Relaxed surfaces of YScZr8N10 (P4/m)

Miller indices refer to the conventional cell with roughly a = 7.3 Å, c = 4.6 Å. A slab's termination, or an adsorbate's site, needn't be the most stable one. Unless it was free, the lattice is the bulk crystal's, which may come from another functional.

A (310) slab (40 N, 4 Sc, 4 Y and 32 Zr atoms), relaxed in r2SCAN:
80
Lattice="4.6051 0 0 0 23.014 0 0 0 22.3146" pbc="T T F"
Y 0 2.321 7.579
N 0 18.362 7.606
N 2.303 2.304 7.738
N 0 4.709 7.694
N 0 9.23 7.706
N 2.303 11.51 7.736
N 0 13.786 7.735
N 2.303 16.074 7.695
N 2.303 20.701 7.673
N 0 22.946 7.664
N 2.303 6.928 7.778
Zr 0 11.509 7.817
Sc 2.303 13.786 7.808
Zr 0 16.057 7.804
Zr 2.303 18.395 7.782
Zr 0 20.701 7.803
Zr 2.303 22.957 7.838
Zr 2.303 4.699 7.877
Zr 0 6.945 7.9
Zr 2.303 9.198 7.88
N 0 2.308 9.912
N 0 11.507 9.876
N 2.303 13.802 9.912
N 0 16.058 9.888
N 2.303 18.383 9.857
N 0 20.759 9.878
Zr 0 0.039 10.024
N 2.303 0.005 9.957
Zr 2.303 2.32 10.041
Zr 0 4.576 10.038
N 2.303 4.651 9.983
N 0 6.901 9.981
N 2.303 9.175 9.951
Zr 2.303 16.057 10.047
Y 0 18.399 10.047
Sc 2.303 6.911 10.128
Zr 0 9.206 10.104
Zr 2.303 11.526 10.074
Zr 0 13.808 10.071
Zr 2.303 20.709 10.077
Zr 2.303 9.209 12.238
Zr 0 16.111 12.243
Zr 2.303 18.392 12.241
Zr 0 20.712 12.211
Sc 2.303 23.007 12.187
N 0 0.003 12.333
Zr 0 2.329 12.276
N 2.303 2.253 12.332
Zr 2.303 4.585 12.274
Zr 0 6.865 12.291
Y 0 11.519 12.267
Zr 2.303 13.861 12.267
N 0 4.596 12.402
N 2.303 6.899 12.357
N 0 9.159 12.437
N 0 13.86 12.426
N 2.303 16.117 12.403
N 0 18.411 12.438
N 2.303 20.743 12.364
N 2.303 11.535 12.458
Zr 2.303 2.205 14.438
Zr 2.303 20.72 14.435
Zr 0 22.973 14.415
Zr 2.303 6.962 14.476
Zr 0 9.217 14.511
Zr 2.303 11.524 14.532
Zr 0 13.861 14.511
Sc 2.303 16.132 14.507
Zr 0 18.409 14.498
N 2.303 22.99 14.537
N 0 2.195 14.621
N 2.303 4.601 14.577
N 2.303 9.217 14.641
N 2.303 13.844 14.619
N 0 16.132 14.579
N 2.303 18.408 14.579
N 0 20.688 14.608
Y 0 4.583 14.735
N 0 6.972 14.651
N 0 11.556 14.708

A (310) slab with O added as an adsorbate (80 N, 1 O, 8 Sc, 8 Y and 64 Zr atoms), relaxed in r2SCAN with the first 80 atoms held:
161
Lattice="9.2101 0 0 0 23.014 0 0 0 22.3146" pbc="T T F"
Y 0 2.321 6.329
Y 4.605 2.321 6.329
N 0 4.709 6.444
N 4.605 4.709 6.444
N 2.303 16.074 6.445
N 6.908 16.074 6.445
N 0 18.362 6.356
N 4.605 18.362 6.356
N 2.303 20.701 6.423
N 6.908 20.701 6.423
N 0 22.946 6.414
N 4.605 22.946 6.414
N 2.303 2.304 6.488
N 6.908 2.304 6.488
N 2.303 6.928 6.528
N 6.908 6.928 6.528
N 0 9.23 6.456
N 4.605 9.23 6.456
N 2.303 11.51 6.486
N 6.908 11.51 6.486
N 0 13.786 6.485
N 4.605 13.786 6.485
Zr 2.303 18.395 6.532
Zr 6.908 18.395 6.532
Zr 2.303 4.699 6.627
Zr 6.908 4.699 6.627
Zr 0 6.945 6.65
Zr 4.605 6.945 6.65
Zr 2.303 9.198 6.63
Zr 6.908 9.198 6.63
Zr 0 11.509 6.567
Zr 4.605 11.509 6.567
Sc 2.303 13.786 6.558
Sc 6.908 13.786 6.558
Zr 0 16.057 6.554
Zr 4.605 16.057 6.554
Zr 0 20.701 6.553
Zr 4.605 20.701 6.553
Zr 2.303 22.957 6.588
Zr 6.908 22.957 6.588
N 0 11.507 8.626
N 4.605 11.507 8.626
N 0 16.058 8.638
N 4.605 16.058 8.638
N 2.303 18.383 8.607
N 6.908 18.383 8.607
N 0 20.759 8.628
N 4.605 20.759 8.628
N 2.303 0.005 8.707
N 6.908 0.005 8.707
N 0 2.308 8.662
N 4.605 2.308 8.662
N 2.303 4.651 8.733
N 6.908 4.651 8.733
N 0 6.901 8.731
N 4.605 6.901 8.731
N 2.303 9.175 8.701
N 6.908 9.175 8.701
N 2.303 13.802 8.662
N 6.908 13.802 8.662
Zr 0 0.039 8.774
Zr 4.605 0.039 8.774
Zr 2.303 2.32 8.791
Zr 6.908 2.32 8.791
Zr 0 4.576 8.788
Zr 4.605 4.576 8.788
Zr 2.303 11.526 8.824
Zr 6.908 11.526 8.824
Zr 0 13.808 8.821
Zr 4.605 13.808 8.821
Zr 2.303 16.057 8.797
Zr 6.908 16.057 8.797
Y 0 18.399 8.797
Y 4.605 18.399 8.797
Zr 2.303 20.709 8.827
Zr 6.908 20.709 8.827
Sc 2.303 6.911 8.878
Sc 6.908 6.911 8.878
Zr 0 9.206 8.854
Zr 4.605 9.206 8.854
Sc 6.921 0.006 10.936
Sc 2.307 23.006 10.929
Zr 4.624 2.337 11.004
Zr 0.012 2.363 11.02
Zr 2.283 4.599 11.048
Zr 6.949 4.595 11.042
Zr 0.035 6.85 11.039
Zr 4.548 6.858 11.027
Zr 2.288 9.171 11.005
Zr 6.893 9.208 10.988
Y 4.593 11.514 11.011
Y 9.206 11.523 11.008
Zr 2.299 13.86 11.014
Zr 6.903 13.862 11.012
Zr 4.603 16.114 10.986
Zr 9.209 16.116 10.986
Zr 2.304 18.389 10.986
Zr 6.909 18.392 10.984
Zr 0.004 20.714 10.959
Zr 4.61 20.716 10.958
N 0.008 0.016 11.081
N 4.614 0.011 11.077
N 2.317 2.251 11.075
N 6.925 2.268 11.095
N 4.622 4.592 11.142
N 6.892 6.903 11.119
N 2.301 16.112 11.148
N 6.906 16.116 11.147
N 2.307 20.742 11.104
N 6.912 20.747 11.106
N 0.007 4.602 11.164
N 2.293 6.897 11.171
N 4.588 9.151 11.191
N 9.195 9.165 11.172
N 2.294 11.524 11.209
N 6.899 11.538 11.193
N 4.602 13.859 11.165
N 9.207 13.863 11.166
N 0.001 18.416 11.177
N 4.608 18.416 11.176
Zr 2.312 2.212 13.172
Zr 6.954 2.237 13.196
N 2.35 4.404 13.175
Zr 6.892 6.951 13.217
N 9.079 7.037 13.221
Zr 9.171 9.233 13.249
Zr 0.003 18.412 13.241
Zr 4.607 18.411 13.241
Zr 2.31 20.72 13.178
Zr 6.916 20.727 13.179
Zr 0.01 22.978 13.163
Zr 4.624 22.982 13.16
Zr 4.591 9.221 13.269
Zr 2.291 11.537 13.285
Zr 6.89 11.539 13.273
Zr 4.601 13.864 13.253
Zr 9.201 13.866 13.253
Sc 2.301 16.13 13.255
N 4.604 16.137 13.323
Sc 6.906 16.132 13.254
N 9.208 16.14 13.323
N 2.305 18.406 13.328
N 6.909 18.413 13.325
N 2.316 22.974 13.278
N 6.925 23.005 13.282
N 0.027 2.223 13.388
N 4.629 2.193 13.364
N 6.956 4.63 13.364
N 4.581 6.973 13.391
N 2.274 9.217 13.404
N 6.886 9.222 13.387
N 9.202 11.56 13.45
N 2.296 13.849 13.371
N 6.902 13.853 13.371
N 0.008 20.694 13.351
N 4.612 20.69 13.35
Y 4.613 4.563 13.484
N 4.59 11.551 13.454
Zr 2.257 6.938 13.574
Y 0.124 4.691 13.756
O 1.517 6.071 15.091

A (310) slab with O added as an adsorbate (80 N, 1 O, 8 Sc, 8 Y and 64 Zr atoms), relaxed in r2SCAN with the first 80 atoms held:
161
Lattice="9.2101 0 0 0 23.014 0 0 0 22.3146" pbc="T T F"
Y 0 2.321 6.329
Y 4.605 2.321 6.329
N 0 4.709 6.444
N 4.605 4.709 6.444
N 2.303 16.074 6.445
N 6.908 16.074 6.445
N 0 18.362 6.356
N 4.605 18.362 6.356
N 2.303 20.701 6.423
N 6.908 20.701 6.423
N 0 22.946 6.414
N 4.605 22.946 6.414
N 2.303 2.304 6.488
N 6.908 2.304 6.488
N 2.303 6.928 6.528
N 6.908 6.928 6.528
N 0 9.23 6.456
N 4.605 9.23 6.456
N 2.303 11.51 6.486
N 6.908 11.51 6.486
N 0 13.786 6.485
N 4.605 13.786 6.485
Zr 2.303 18.395 6.532
Zr 6.908 18.395 6.532
Zr 2.303 4.699 6.627
Zr 6.908 4.699 6.627
Zr 0 6.945 6.65
Zr 4.605 6.945 6.65
Zr 2.303 9.198 6.63
Zr 6.908 9.198 6.63
Zr 0 11.509 6.567
Zr 4.605 11.509 6.567
Sc 2.303 13.786 6.558
Sc 6.908 13.786 6.558
Zr 0 16.057 6.554
Zr 4.605 16.057 6.554
Zr 0 20.701 6.553
Zr 4.605 20.701 6.553
Zr 2.303 22.957 6.588
Zr 6.908 22.957 6.588
N 0 11.507 8.626
N 4.605 11.507 8.626
N 0 16.058 8.638
N 4.605 16.058 8.638
N 2.303 18.383 8.607
N 6.908 18.383 8.607
N 0 20.759 8.628
N 4.605 20.759 8.628
N 2.303 0.005 8.707
N 6.908 0.005 8.707
N 0 2.308 8.662
N 4.605 2.308 8.662
N 2.303 4.651 8.733
N 6.908 4.651 8.733
N 0 6.901 8.731
N 4.605 6.901 8.731
N 2.303 9.175 8.701
N 6.908 9.175 8.701
N 2.303 13.802 8.662
N 6.908 13.802 8.662
Zr 0 0.039 8.774
Zr 4.605 0.039 8.774
Zr 2.303 2.32 8.791
Zr 6.908 2.32 8.791
Zr 0 4.576 8.788
Zr 4.605 4.576 8.788
Zr 2.303 11.526 8.824
Zr 6.908 11.526 8.824
Zr 0 13.808 8.821
Zr 4.605 13.808 8.821
Zr 2.303 16.057 8.797
Zr 6.908 16.057 8.797
Y 0 18.399 8.797
Y 4.605 18.399 8.797
Zr 2.303 20.709 8.827
Zr 6.908 20.709 8.827
Sc 2.303 6.911 8.878
Sc 6.908 6.911 8.878
Zr 0 9.206 8.854
Zr 4.605 9.206 8.854
Sc 6.908 0.001 10.932
Sc 2.303 23.01 10.93
Zr 0 2.343 11.009
Zr 4.605 2.343 11.009
Zr 6.908 4.594 11.033
Zr 0.056 6.866 11.034
Zr 4.549 6.866 11.034
Zr 2.303 9.163 11.007
Zr 6.908 9.206 10.991
Y 0.004 11.517 11.01
Y 4.601 11.517 11.01
Zr 2.303 13.859 11.015
Zr 6.908 13.861 11.012
Zr 0 16.115 10.986
Zr 4.605 16.115 10.986
Zr 2.303 18.39 10.985
Zr 6.908 18.393 10.984
Zr 0 20.714 10.958
Zr 4.605 20.714 10.958
N 0 0.012 11.076
N 4.605 0.012 11.076
N 2.303 2.26 11.085
N 6.908 2.263 11.087
Zr 2.303 4.615 11.051
N 2.303 6.898 11.113
N 6.908 6.904 11.132
N 2.303 16.112 11.147
N 6.908 16.115 11.147
N 2.303 20.744 11.104
N 6.908 20.746 11.106
N 4.606 4.601 11.161
N 9.209 4.601 11.161
N 0.002 9.156 11.188
N 4.603 9.156 11.188
N 2.303 11.525 11.212
N 6.908 11.536 11.195
N 0 13.86 11.167
N 4.605 13.86 11.167
N 0 18.415 11.176
N 4.605 18.415 11.176
Zr 2.303 2.217 13.18
Zr 6.908 2.22 13.184
N 2.303 4.471 13.238
Zr 6.908 6.96 13.227
Zr 0.001 18.41 13.241
Zr 4.604 18.41 13.241
Zr 2.303 20.72 13.178
Zr 6.908 20.725 13.179
Zr 4.606 22.98 13.159
Zr 9.209 22.98 13.159
N 6.908 4.617 13.338
N 4.645 6.988 13.33
N 9.17 6.988 13.33
Zr 4.614 9.226 13.266
Zr 9.201 9.226 13.266
Zr 2.303 11.535 13.287
Zr 6.908 11.535 13.275
Zr 4.607 13.867 13.254
Zr 9.208 13.867 13.254
Sc 2.303 16.131 13.254
N 4.606 16.138 13.323
Sc 6.908 16.132 13.254
N 9.209 16.138 13.323
N 2.303 18.409 13.327
N 6.908 18.412 13.324
N 2.303 22.98 13.279
N 6.908 22.997 13.279
N 0.001 2.202 13.37
N 4.604 2.202 13.37
N 2.303 9.248 13.378
N 6.908 9.218 13.386
N 2.303 13.853 13.37
N 6.908 13.85 13.369
N 0 20.691 13.351
N 4.605 20.691 13.351
Y 0.019 4.591 13.533
Y 4.586 4.591 13.533
N 0.004 11.556 13.451
N 4.601 11.556 13.451
Zr 2.303 6.963 13.717
O 2.303 6.531 15.473

A (310) slab (80 N, 8 Sc, 8 Y and 64 Zr atoms), relaxed in r2SCAN with the first 80 atoms held:
160
Lattice="9.2101 0 0 0 23.014 0 0 0 22.3146" pbc="T T F"
Y 0 2.321 6.329
Y 4.605 2.321 6.329
N 0 4.709 6.444
N 4.605 4.709 6.444
N 2.303 16.074 6.445
N 6.908 16.074 6.445
N 0 18.362 6.356
N 4.605 18.362 6.356
N 2.303 20.701 6.423
N 6.908 20.701 6.423
N 0 22.946 6.414
N 4.605 22.946 6.414
N 2.303 2.304 6.488
N 6.908 2.304 6.488
N 2.303 6.928 6.528
N 6.908 6.928 6.528
N 0 9.23 6.456
N 4.605 9.23 6.456
N 2.303 11.51 6.486
N 6.908 11.51 6.486
N 0 13.786 6.485
N 4.605 13.786 6.485
Zr 2.303 18.395 6.532
Zr 6.908 18.395 6.532
Zr 2.303 4.699 6.627
Zr 6.908 4.699 6.627
Zr 0 6.945 6.65
Zr 4.605 6.945 6.65
Zr 2.303 9.198 6.63
Zr 6.908 9.198 6.63
Zr 0 11.509 6.567
Zr 4.605 11.509 6.567
Sc 2.303 13.786 6.558
Sc 6.908 13.786 6.558
Zr 0 16.057 6.554
Zr 4.605 16.057 6.554
Zr 0 20.701 6.553
Zr 4.605 20.701 6.553
Zr 2.303 22.957 6.588
Zr 6.908 22.957 6.588
N 0 11.507 8.626
N 4.605 11.507 8.626
N 0 16.058 8.638
N 4.605 16.058 8.638
N 2.303 18.383 8.607
N 6.908 18.383 8.607
N 0 20.759 8.628
N 4.605 20.759 8.628
N 2.303 0.005 8.707
N 6.908 0.005 8.707
N 0 2.308 8.662
N 4.605 2.308 8.662
N 2.303 4.651 8.733
N 6.908 4.651 8.733
N 0 6.901 8.731
N 4.605 6.901 8.731
N 2.303 9.175 8.701
N 6.908 9.175 8.701
N 2.303 13.802 8.662
N 6.908 13.802 8.662
Zr 0 0.039 8.774
Zr 4.605 0.039 8.774
Zr 2.303 2.32 8.791
Zr 6.908 2.32 8.791
Zr 0 4.576 8.788
Zr 4.605 4.576 8.788
Zr 2.303 11.526 8.824
Zr 6.908 11.526 8.824
Zr 0 13.808 8.821
Zr 4.605 13.808 8.821
Zr 2.303 16.057 8.797
Zr 6.908 16.057 8.797
Y 0 18.399 8.797
Y 4.605 18.399 8.797
Zr 2.303 20.709 8.827
Zr 6.908 20.709 8.827
Sc 2.303 6.911 8.878
Sc 6.908 6.911 8.878
Zr 0 9.206 8.854
Zr 4.605 9.206 8.854
Sc 2.302 23.011 10.931
Sc 6.908 23.011 10.931
Zr 0 2.334 11.012
Zr 4.605 2.334 11.012
Zr 2.302 4.586 11.016
Zr 6.908 4.586 11.016
Zr 0 6.863 11.033
Zr 4.605 6.864 11.033
Zr 2.303 9.207 10.987
Zr 6.908 9.207 10.987
Y 0 11.52 11.012
Y 4.605 11.52 11.011
Zr 2.303 13.861 11.011
Zr 6.908 13.861 11.011
Zr 0 16.113 10.986
Zr 4.605 16.113 10.985
Zr 2.302 18.392 10.984
Zr 6.908 18.392 10.984
Zr 0 20.714 10.958
Zr 4.605 20.714 10.958
N 0 0.008 11.073
N 4.605 0.008 11.073
N 2.302 2.257 11.078
N 6.908 2.257 11.078
N 0 4.595 11.145
N 4.605 4.595 11.145
N 2.303 6.898 11.098
N 6.908 6.898 11.099
N 2.303 16.115 11.147
N 6.908 16.115 11.147
N 2.302 20.745 11.105
N 6.908 20.744 11.105
N 0 9.159 11.177
N 4.605 9.159 11.177
N 2.303 11.538 11.197
N 6.908 11.538 11.197
N 0 13.86 11.167
N 4.605 13.86 11.167
N 0 18.414 11.178
N 4.605 18.414 11.178
Zr 2.303 2.212 13.181
Zr 6.907 2.212 13.181
Zr 2.303 6.955 13.221
Zr 6.907 6.955 13.221
Zr 0 18.407 13.241
Zr 4.605 18.407 13.241
Zr 2.303 20.722 13.179
Zr 6.907 20.722 13.179
Zr 0 22.982 13.158
Zr 4.605 22.982 13.158
N 2.302 4.605 13.325
N 6.908 4.605 13.325
Zr 0 9.216 13.255
Zr 4.605 9.216 13.255
Zr 2.303 11.53 13.276
Zr 6.908 11.53 13.277
Zr 0 13.866 13.253
Zr 4.605 13.866 13.253
N 0 16.134 13.327
Sc 2.303 16.131 13.253
N 4.605 16.135 13.327
Sc 6.908 16.131 13.253
N 2.302 18.412 13.326
N 6.908 18.412 13.326
N 2.302 22.99 13.282
N 6.908 22.99 13.282
N 0 2.196 13.375
N 4.605 2.196 13.375
N 0 6.974 13.398
N 4.605 6.974 13.398
N 2.303 9.216 13.387
N 6.908 9.216 13.387
N 2.303 13.845 13.37
N 6.908 13.845 13.37
N 0 20.69 13.353
N 4.605 20.69 13.353
Y 0 4.581 13.478
Y 4.605 4.581 13.478
N 0 11.55 13.455
N 4.605 11.55 13.454
